Triclinic AgBi3S6 from first principles

AgBi3S6 was derived from AgBi3O6 (P-1; itself a constructed crystal) by replacing O by S.

The geometry is from r2SCAN (500 eV cutoff) under symmetry constraints. Values from the hybrid HSE06 and PBEsol follow a separate relaxation.

Computing times, on virtual CPUs of a shared AMD EPYC server
Method | k-points | One run
r2SCAN | 7×5×4 | 2.2 min on 1 CPU
PBEsol | 7×5×4 | 86 s on 1 CPU
r2SCAN (second run) | 7×5×4 | 96 s on 1 CPU
HSE06 | 7×5×4 | 2.5 min on 6 CPUs
HSE03 | 7×5×4 | 2.2 min on 6 CPUs
One run is the wall time to compute the 10-atom cell from scratch, at fixed geometry with those k-points, plus any analysis of its bands, orbitals and charges, which differs between methods.

An atom moved by 0.9 Å as the cell relaxed, so its bonds may not be those that it was built with. The cell's proportions changed by 24% as it relaxed. The formation energy's elemental references include the S8 molecule.

Property | Method and value
Formation energy (eV/atom) | r2SCAN gives −0.253, HSE06 gives −0.142, PBEsol gives −0.227
Volume per atom (Å³) | r2SCAN gives 24.80, HSE06 gives 24.74, PBEsol gives 23.92
Bulk modulus (GPa) | PBEsol gives 50
Shear modulus (GPa) | PBEsol gives 16
Debye temperature from elasticity (K) | PBEsol gives 182
Highest TO phonon at Γ (cm⁻¹) | r2SCAN gives 325, PBEsol gives 332

It has no band gap in r2SCAN. It has none in HSE06 or HSE03 either.

At 0 K, r2SCAN finds no imaginary vibration at the zone centre.

The crystal is triclinic (P-1). Its primitive cell in POSCAR format:
AgBi3S6
1.0
4.2101 -0.2849 -0.0588
-0.578 6.9224 0.0249
-1.8865 0.037 8.5844
S Ag Bi
6 1 3
Direct
0.1797 0.8417 0.8001
0.8203 0.1583 0.1999
0.1561 0.3191 0.9041
0.8439 0.6809 0.0959
0.4161 0.7307 0.4686
0.5839 0.2693 0.5314
0 0 0
0 0 0.5
0.3282 0.4692 0.2241
0.6718 0.5308 0.7759

Ag has 4 S at 2.40 to 2.41 Å.